Relaxed structures from a DFT study of WF6 adsorbed on a free monolayer of MoS2, with one top S in 16 missing

They can include metastable forms and reference structures, such as a clean host or a free molecule. Learned potentials proposed many of the starting structures, and made any amorphous part.

A slab (F6Mo16S31W), relaxed in r2SCAN+rVV10 with the first atom held:
54
Lattice="12.6927 0 0 -6.3464 10.9922 0 0 0 24" pbc="T T F"
S 1.587 0.916 5.052
S 6.33 9.177 4.997
S 4.748 0.934 5.105
S 7.912 0.934 5.106
S 11.073 0.916 5.053
S -0.017 3.679 5.079
S 3.167 3.675 5.094
S 6.329 3.675 5.105
S 9.493 3.674 5.094
S -1.605 6.43 5.08
S 1.572 6.43 5.081
S 4.765 6.422 5.054
S 7.894 6.422 5.052
S -3.195 9.199 5.054
S -0.016 9.188 5.095
S 3.163 9.199 5.054
Mo -0.017 1.817 6.608
Mo 3.152 1.837 6.648
Mo 9.509 1.837 6.648
Mo -1.608 4.594 6.637
Mo 1.575 4.594 6.637
Mo 4.75 4.607 6.648
Mo 7.91 4.606 6.647
Mo -0.017 7.35 6.638
Mo -3.217 7.36 6.609
Mo 3.184 7.36 6.61
Mo 6.33 7.401 6.566
Mo -4.825 10.065 6.567
Mo -1.615 10.094 6.648
Mo 1.583 10.093 6.649
Mo 4.793 10.064 6.567
Mo 6.33 1.848 6.665
S 1.522 0.86 8.162
S 4.731 0.926 8.213
S 7.928 0.926 8.213
S 11.138 0.858 8.164
S -0.017 3.657 8.175
S 3.153 3.683 8.201
S 6.33 3.694 8.213
S 9.507 3.683 8.201
S -1.624 6.44 8.177
S 1.59 6.44 8.176
S 4.785 6.507 8.165
S 7.875 6.504 8.162
S -3.277 9.173 8.163
S -0.017 9.172 8.202
S 3.246 9.173 8.165
F 6.368 9.179 9.892
F -4.482 7.892 11.216
F -4.493 10.48 11.22
W 6.968 9.18 11.636
F 5.743 7.869 12.034
F 5.733 10.481 12.037
F -5.159 9.178 13.383

A slab (F6Mo16S31W), relaxed in r2SCAN+rVV10 with the first atom held:
54
Lattice="12.6927 0 0 -6.3464 10.9922 0 0 0 24" pbc="T T F"
S 1.587 0.916 5.052
S 6.332 9.179 5.004
S 4.749 0.937 5.101
S 7.915 0.938 5.101
S 11.076 0.917 5.052
S -0.014 3.68 5.076
S 3.168 3.677 5.089
S 6.332 3.679 5.101
S 9.496 3.678 5.089
S -1.603 6.433 5.076
S 1.575 6.433 5.076
S 4.769 6.427 5.053
S 7.895 6.427 5.053
S -3.195 9.202 5.053
S -0.014 9.191 5.09
S 3.167 9.202 5.053
Mo -0.014 1.82 6.607
Mo 3.153 1.841 6.644
Mo 9.511 1.841 6.644
Mo -1.605 4.596 6.633
Mo 1.577 4.596 6.633
Mo 4.751 4.609 6.644
Mo 7.913 4.609 6.644
Mo -3.215 7.363 6.608
Mo -0.014 7.353 6.633
Mo 3.186 7.363 6.608
Mo 6.332 7.402 6.571
Mo -4.822 10.067 6.571
Mo -1.613 10.095 6.644
Mo 1.584 10.095 6.644
Mo 4.793 10.068 6.571
Mo 6.332 1.851 6.661
S 1.526 0.864 8.163
S 4.732 0.928 8.206
S 7.932 0.928 8.206
S 11.138 0.865 8.163
S -0.014 3.661 8.172
S 3.155 3.685 8.197
S 6.332 3.699 8.206
S 9.51 3.686 8.197
S -1.62 6.442 8.173
S 1.591 6.442 8.173
S 4.784 6.506 8.163
S 7.88 6.506 8.163
S -3.272 9.175 8.163
S -0.014 9.175 8.198
S 3.243 9.175 8.163
F 7.65 2.621 11.043
F 6.344 0.368 11.054
F 5.045 2.625 11.051
W 6.35 1.874 12.11
F 5.053 1.129 13.179
F 7.651 1.126 13.17
F 6.355 3.378 13.167

A slab (F6Mo16S31W), relaxed in r2SCAN+rVV10 with the first atom held:
54
Lattice="12.6927 0 0 -6.3464 10.9922 0 0 0 24" pbc="T T F"
S 1.587 0.916 5.052
S 11.078 0.916 5.049
S 3.167 9.199 5.048
S 6.332 9.178 5.002
S 4.747 0.936 5.098
S 7.914 0.936 5.094
S -0.014 3.68 5.076
S 3.168 3.676 5.091
S 6.331 3.68 5.098
S 9.496 3.678 5.087
S -1.603 6.431 5.076
S 1.574 6.431 5.076
S 4.769 6.425 5.052
S 7.895 6.426 5.052
S -3.196 9.2 5.052
S -0.016 9.188 5.087
Mo -0.015 1.818 6.606
Mo 3.153 1.839 6.644
Mo 9.511 1.84 6.638
Mo -1.606 4.595 6.632
Mo 1.577 4.595 6.633
Mo 4.752 4.608 6.644
Mo 7.912 4.607 6.642
Mo -3.215 7.362 6.607
Mo -0.015 7.352 6.632
Mo 3.186 7.362 6.606
Mo 6.332 7.401 6.57
Mo -4.822 10.066 6.57
Mo -1.613 10.095 6.642
Mo 1.584 10.093 6.638
Mo 4.792 10.067 6.567
Mo 6.33 1.851 6.654
S 1.525 0.863 8.162
S 4.737 0.928 8.207
S 7.929 0.927 8.193
S 11.136 0.862 8.16
S -0.015 3.659 8.172
S 3.155 3.684 8.197
S 6.333 3.692 8.207
S 9.508 3.682 8.195
S -1.62 6.441 8.172
S 1.591 6.442 8.172
S 4.784 6.506 8.162
S 7.88 6.505 8.162
S -3.272 9.174 8.162
S -0.013 9.175 8.195
S 3.242 9.175 8.16
F 9.36 1.626 11.043
F 1.715 10.359 11.072
F 6.755 1.621 11.158
W 8.105 0.859 12.149
F 9.452 0.098 13.142
F 8.151 2.346 13.227
F 6.856 0.092 13.259
